Relaxed crystal structures

YBiIrSe5 (P-3m1), relaxed in r2SCAN+rVV10:
{"group": "P-3m1", "cell": {"a": 3.929, "c": 30.249}, "sites": [["Y", "2c", 0, 0, 0.1004], ["Bi", "2d", "1/3", "2/3", 0.2315], ["Ir", "2c", 0, 0, 0.4204], ["Se", "2c", 0, 0, 0.2859], ["Se", "2d", "1/3", "2/3", 0.0515], ["Se", "2d", "1/3", "2/3", 0.3843], ["Se", "2d", "1/3", "2/3", 0.5405], ["Se", "2d", "1/3", "2/3", 0.8365]]}

YBiIrSe5 (C2/m), relaxed in r2SCAN+rVV10:
{"group": "C2/m", "cell": {"a": 18.231, "b": 3.981, "c": 11.24, "beta": 112.68}, "sites": [["Y", "4i", 0.3722, 0.5, 0.3221], ["Bi", "4i", 0.1339, 0.5, 0.3278], ["Ir", "4i", 0.8431, 0, 0.0339], ["Se", "4i", 0.2265, 0.5, 0.0984], ["Se", "4i", 0.9175, 0.5, 0.1714], ["Se", "4i", 0.0667, 0, 0.0806], ["Se", "4i", 0.0491, 0, 0.4015], ["Se", "4i", 0.2798, 0, 0.3896]]}

YBiIrSe5 (C2/m), relaxed in r2SCAN+rVV10:
{"group": "C2/m", "cell": {"a": 17.798, "b": 3.901, "c": 12.091, "beta": 115.48}, "sites": [["Bi", "4i", 0.3641, 0.5, 0.3416], ["Y", "4i", 0.1116, 0.5, 0.2874], ["Ir", "4i", 0.8439, 0, 0.0266], ["Se", "4i", 0.2331, 0.5, 0.0968], ["Se", "4i", 0.9189, 0.5, 0.1654], ["Se", "4i", 0.0697, 0, 0.0827], ["Se", "4i", 0.0526, 0, 0.3986], ["Se", "4i", 0.2573, 0, 0.3822]]}

IrSe2 (P-3m1), no spin, relaxed in r2SCAN+rVV10:
{"group": "P-3m1", "cell": {"a": 3.791, "c": 10.363}, "sites": [["Ir", "2d", "1/3", "2/3", 0.222], ["Se", "2c", 0, 0, 0.1208], ["Se", "2d", "2/3", "1/3", 0.3493]]}

IrSe2 (P-1), no spin, relaxed in r2SCAN+rVV10:
{"group": "P-1", "cell": {"a": 6.648, "b": 3.72, "c": 5.755, "alpha": 95.04, "beta": 86.08, "gamma": 117.02}, "sites": [["Ir", "2i", 0.2202, 0.0236, -0.0078], ["Se", "2i", 0.9039, 0.6224, 0.2556], ["Se", "2i", 0.4024, 0.6993, 0.2203]]}

YBiIrSe5 (P-1), relaxed in r2SCAN+rVV10:
{"group": "P-1", "cell": {"a": 6.833, "b": 7.275, "c": 38.913, "alpha": 94.12, "beta": 90.12, "gamma": 118.06}, "sites": [["Bi", "2i", 0.3374, 0.6808, 0.0004], ["Se", "2i", 0.3309, 0.0201, 0.0456], ["Se", "2i", 0.6701, 0.6576, 0.0439], ["Se", "2i", 0.0358, 0.3938, 0.0448], ["Y", "2i", 0.0281, 0.7234, 0.0888], ["Y", "2i", 0.3626, 0.3666, 0.0872], ["Se", "2i", 0.0585, 0.0779, 0.1305], ["Se", "2i", 0.3671, 0.7173, 0.1297], ["Se", "2i", 0.7149, 0.4001, 0.1301], ["Y", "2i", 0.4047, 0.0788, 0.1712], ["Y", "2i", 0.0644, 0.4245, 0.1729], ["Se", "2i", 0.7552, 0.1222, 0.2144], ["Se", "2i", 0.0918, 0.7766, 0.2145], ["Se", "2i", 0.402, 0.4164, 0.2147], ["Bi", "2i", 0.1098, 0.1321, 0.2653], ["Bi", "2i", 0.4456, 0.798, 0.2654], ["Bi", "2i", 0.7759, 0.4686, 0.2662], ["Se", "2i", 0.4599, 0.1487, 0.3051], ["Se", "2i", 0.792, 0.8162, 0.3074], ["Se", "2i", 0.1333, 0.4879, 0.3051], ["Ir", "2i", 0.1711, -0.0007, 0.424], ["Ir", "2i", 0.1711, 0.4996, 0.4239], ["Ir", "2i", 0.7312, -0.0287, 0.427], ["Ir", "2i", 0.7302, 0.4711, 0.4271], ["Se", "2i", 0.8777, 0.3043, 0.4637], ["Se", "2i", 0.8777, 0.8042, 0.4638], ["Se", "2i", 0.0233, 0.1662, 0.387], ["Se", "2i", 0.0214, 0.6656, 0.3872], ["Se", "2i", 0.3708, 0.3462, 0.4579], ["Se", "2i", 0.3713, 0.846, 0.4579], ["Se", "2i", 0.5311, 0.1226, 0.3931], ["Se", "2i", 0.5299, 0.623, 0.3926]]}

YBiIrSe5 (P21/m), relaxed in r2SCAN+rVV10:
{"group": "P2_1/m", "cell": {"a": 71.383, "b": 3.933, "c": 5.832, "beta": 87.83}, "sites": [["Ir", "2e", 0.0222, 0.25, 0.5638], ["Ir", "2e", 0.0566, 0.75, 0.0374], ["Ir", "2e", 0.0883, 0.25, 0.5222], ["Ir", "2e", 0.1229, 0.75, 0.0194], ["Se", "2e", 0.9972, 0.25, 0.2732], ["Se", "2e", 0.0359, 0.25, 0.9412], ["Se", "2e", 0.0399, 0.75, 0.4158], ["Se", "2e", 0.0696, 0.75, 0.6531], ["Se", "2e", 0.0756, 0.25, 0.1488], ["Se", "2e", 0.1055, 0.25, 0.8819], ["Se", "2e", 0.109, 0.75, 0.4088], ["Se", "2e", 0.1478, 0.75, 0.7], ["Se", "2e", 0.1405, 0.25, 0.1881], ["Bi", "2e", 0.1718, 0.25, 0.8567], ["Se", "2e", 0.1861, 0.25, 0.3847], ["Se", "2e", 0.2159, 0.75, 0.874], ["Y", "2e", 0.2141, 0.75, 0.375], ["Se", "2e", 0.2428, 0.25, 0.3611], ["Y", "2e", 0.2449, 0.25, 0.8597], ["Se", "2e", 0.2729, 0.75, 0.8491], ["Se", "2e", 0.307, 0.25, 0.3394], ["Bi", "2e", 0.3033, 0.25, 0.8285], ["Se", "2e", 0.3328, 0.75, 0.8273], ["Y", "2e", 0.3354, 0.75, 0.3281], ["Se", "2e", 0.3636, 0.25, 0.3086], ["Se", "2e", 0.3977, 0.75, 0.8019], ["Bi", "2e", 0.3941, 0.75, 0.291], ["Se", "2e", 0.4235, 0.25, 0.2896], ["Y", "2e", 0.4261, 0.25, 0.7905], ["Se", "2e", 0.4543, 0.75, 0.7701], ["Se", "2e", 0.4857, 0.25, 0.2566], ["Bi", "2e", 0.4848, 0.25, 0.7571]]}

YBiIrSe5 (Pmn21), relaxed in r2SCAN+rVV10:
{"group": "Pmn2_1", "cell": {"a": 3.942, "b": 17.311, "c": 5.829}, "sites": [["Y", "2a", 0, 0.0635, 0], ["Bi", "2a", 0, 0.7598, 0.0271], ["Ir", "2a", 0, 0.4332, 0.3376], ["Se", "2a", 0, 0.0579, 0.5009], ["Se", "2a", 0, 0.3465, 0.6785], ["Se", "2a", 0, 0.4917, 0.9647], ["Se", "2a", 0, 0.643, 0.6873], ["Se", "2a", 0, 0.8237, 0.5025]]}

YBiIrSe5 (Pmc21), relaxed in r2SCAN+rVV10:
{"group": "Pmc2_1", "cell": {"a": 3.875, "b": 11.272, "c": 8.296}, "sites": [["Ir", "2a", 0, 0.7547, 0], ["Y", "2b", 0.5, 0.0728, 0.0959], ["Bi", "2b", 0.5, 0.4218, 0.864], ["Se", "2a", 0, 0.2472, 0.0135], ["Se", "2b", 0.5, 0.8122, 0.1762], ["Se", "2b", 0.5, 0.6931, 0.8272], ["Se", "2a", 0, 0.9562, 0.8715], ["Se", "2a", 0, 0.5568, 0.1172]]}

YBiIrSe5 (Pm), relaxed in r2SCAN+rVV10:
{"group": "Pm", "cell": {"a": 88.793, "b": 3.943, "c": 5.829, "beta": 88.43}, "sites": [["Ir", "1a", 0.0178, 0, 0.562], ["Ir", "1b", 0.0454, 0.5, 0.0421], ["Ir", "1a", 0.0725, 0, 0.5292], ["Ir", "1b", 0.1012, 0.5, 0.015], ["Ir", "1a", 0.128, 0, 0.5049], ["Ir", "1b", 0.1558, 0.5, 0.0055], ["Se", "1a", 0.9975, 0, 0.2703], ["Se", "1a", 0.0289, 0, 0.9399], ["Se", "1b", 0.0317, 0.5, 0.4153], ["Se", "1b", 0.0568, 0.5, 0.6609], ["Se", "1a", 0.06, 0, 0.163], ["Se", "1a", 0.0855, 0, 0.8962], ["Se", "1b", 0.0881, 0.5, 0.394], ["Se", "1b", 0.1133, 0.5, 0.6375], ["Se", "1a", 0.1169, 0, 0.1323], ["Se", "1a", 0.1419, 0, 0.8649], ["Se", "1b", 0.1444, 0.5, 0.3922], ["Se", "1b", 0.1757, 0.5, 0.6892], ["Se", "1a", 0.1698, 0, 0.1765], ["Bi", "1a", 0.1949, 0, 0.8525], ["Se", "1a", 0.2063, 0, 0.3735], ["Se", "1b", 0.2298, 0.5, 0.8709], ["Bi", "1b", 0.2296, 0.5, 0.3681], ["Se", "1a", 0.2545, 0, 0.3652], ["Bi", "1a", 0.2546, 0, 0.8385], ["Se", "1b", 0.2781, 0.5, 0.8837], ["Bi", "1a", 0.3019, 0, 0.8198], ["Se", "1a", 0.3035, 0, 0.3272], ["Se", "1b", 0.3258, 0.5, 0.8195], ["Bi", "1b", 0.3273, 0.5, 0.3157], ["Se", "1a", 0.3516, 0, 0.3073], ["Y", "1b", 0.3744, 0.5, 0.2968], ["Se", "1b", 0.3767, 0.5, 0.7958], ["Se", "1a", 0.397, 0, 0.2873], ["Y", "1a", 0.3993, 0, 0.7864], ["Se", "1b", 0.4222, 0.5, 0.7762], ["Y", "1a", 0.4452, 0, 0.7661], ["Se", "1a", 0.4475, 0, 0.2651], ["Se", "1b", 0.4678, 0.5, 0.7566], ["Y", "1b", 0.4701, 0.5, 0.2557], ["Se", "1a", 0.493, 0, 0.2457], ["Y", "1b", 0.516, 0.5, 0.2357], ["Se", "1b", 0.5183, 0.5, 0.7348], ["Se", "1a", 0.5386, 0, 0.2263], ["Y", "1a", 0.5409, 0, 0.7253], ["Se", "1b", 0.5639, 0.5, 0.7157], ["Y", "1a", 0.5868, 0, 0.7061], ["Se", "1a", 0.5891, 0, 0.2051], ["Se", "1b", 0.6094, 0.5, 0.6967], ["Y", "1b", 0.6117, 0.5, 0.1957], ["Se", "1a", 0.6347, 0, 0.1863], ["Y", "1b", 0.6576, 0.5, 0.1769], ["Se", "1b", 0.6599, 0.5, 0.676], ["Se", "1a", 0.6802, 0, 0.1675], ["Y", "1a", 0.6825, 0, 0.6665], ["Se", "1b", 0.7054, 0.5, 0.6572], ["Bi", "1a", 0.7296, 0, 0.6502], ["Se", "1a", 0.7311, 0, 0.1463], ["Se", "1b", 0.7534, 0.5, 0.6384], ["Bi", "1b", 0.755, 0.5, 0.1463], ["Se", "1a", 0.7788, 0, 0.0848], ["Bi", "1b", 0.8023, 0.5, 0.1308], ["Se", "1b", 0.8024, 0.5, 0.604], ["Bi", "1a", 0.8273, 0, 0.6013], ["Se", "1a", 0.8271, 0, 0.0986], ["Se", "1b", 0.8506, 0.5, 0.5964], ["Bi", "1b", 0.862, 0.5, 0.1178], ["Se", "1b", 0.8871, 0.5, 0.794], ["Se", "1a", 0.8812, 0, 0.281], ["Ir", "1a", 0.9012, 0, 0.9646], ["Se", "1a", 0.9124, 0, 0.5769], ["Se", "1b", 0.9153, 0.5, 0.1039], ["Ir", "1b", 0.929, 0.5, 0.4664], ["Se", "1b", 0.9392, 0.5, 0.8412], ["Se", "1a", 0.9441, 0, 0.3384], ["Ir", "1a", 0.9544, 0, 0.9553], ["Se", "1a", 0.968, 0, 0.5796], ["Se", "1b", 0.9711, 0.5, 0.0539], ["Ir", "1b", 0.9821, 0.5, 0.4331], ["Se", "1b", 0.0023, 0.5, 0.7246]]}

YBiIrSe5 (P21/m), relaxed in r2SCAN+rVV10:
{"group": "P2_1/m", "cell": {"a": 69.251, "b": 3.927, "c": 5.847, "beta": 91.17}, "sites": [["Ir", "2e", 0.0229, 0.25, 0.5763], ["Ir", "2e", 0.0585, 0.75, 0.0741], ["Ir", "2e", 0.0911, 0.25, 0.5814], ["Ir", "2e", 0.1267, 0.75, 0.1033], ["Se", "2e", 0.9969, 0.25, 0.2717], ["Se", "2e", 0.037, 0.25, 0.9632], ["Se", "2e", 0.0411, 0.75, 0.4397], ["Se", "2e", 0.0716, 0.75, 0.6988], ["Se", "2e", 0.0779, 0.25, 0.1996], ["Se", "2e", 0.1086, 0.25, 0.9538], ["Se", "2e", 0.1123, 0.75, 0.4823], ["Se", "2e", 0.1523, 0.75, 0.8011], ["Se", "2e", 0.1448, 0.25, 0.284], ["Bi", "2e", 0.1768, 0.25, 0.978], ["Se", "2e", 0.1919, 0.25, 0.5113], ["Y", "2e", 0.2201, 0.75, 0.5213], ["Se", "2e", 0.2211, 0.75, 0.0211], ["Y", "2e", 0.2515, 0.25, 0.0268], ["Se", "2e", 0.2507, 0.25, 0.5274], ["Se", "2e", 0.2797, 0.75, 0.0422], ["Bi", "2e", 0.2968, 0.75, 0.6006], ["Se", "2e", 0.3194, 0.25, 0.7849], ["Se", "2e", 0.3286, 0.75, 0.2474], ["Bi", "2e", 0.3513, 0.25, 0.4317], ["Se", "2e", 0.3684, 0.25, 0.9902], ["Y", "2e", 0.3965, 0.75, 0.0056], ["Se", "2e", 0.397, 0.75, 0.5049], ["Y", "2e", 0.4275, 0.25, 0.5105], ["Se", "2e", 0.427, 0.25, 0.0112], ["Se", "2e", 0.4556, 0.75, 0.5259], ["Bi", "2e", 0.4727, 0.75, 0.0843], ["Se", "2e", 0.4954, 0.25, 0.2688]]}

YBiIrSe5 (C2/m), relaxed in r2SCAN+rVV10:
{"group": "C2/m", "cell": {"a": 23.076, "b": 3.913, "c": 16.978, "beta": 99.27}, "sites": [["Y", "4i", 0.3247, 0, 0.0867], ["Y", "4i", 0.3375, 0, 0.3229], ["Bi", "4i", 0.3115, 0, 0.5956], ["Bi", "4i", 0.3674, 0, 0.8607], ["Ir", "2a", 0, 0, 0], ["Ir", "2c", 0, 0, 0.5], ["Ir", "4i", 0.0107, 0, 0.7387], ["Se", "4i", 0.0432, 0, 0.1443], ["Se", "4i", 0.0684, 0, 0.6295], ["Se", "4i", 0.1923, 0, 0.5569], ["Se", "4i", 0.1948, 0, 0.0415], ["Se", "4i", 0.201, 0, 0.2936], ["Se", "4i", 0.202, 0, 0.8025], ["Se", "4i", 0.4243, 0, 0.2116], ["Se", "4i", 0.4331, 0, 0.012], ["Se", "4i", 0.4437, 0, 0.5389], ["Se", "4i", 0.4501, 0, 0.6855]]}
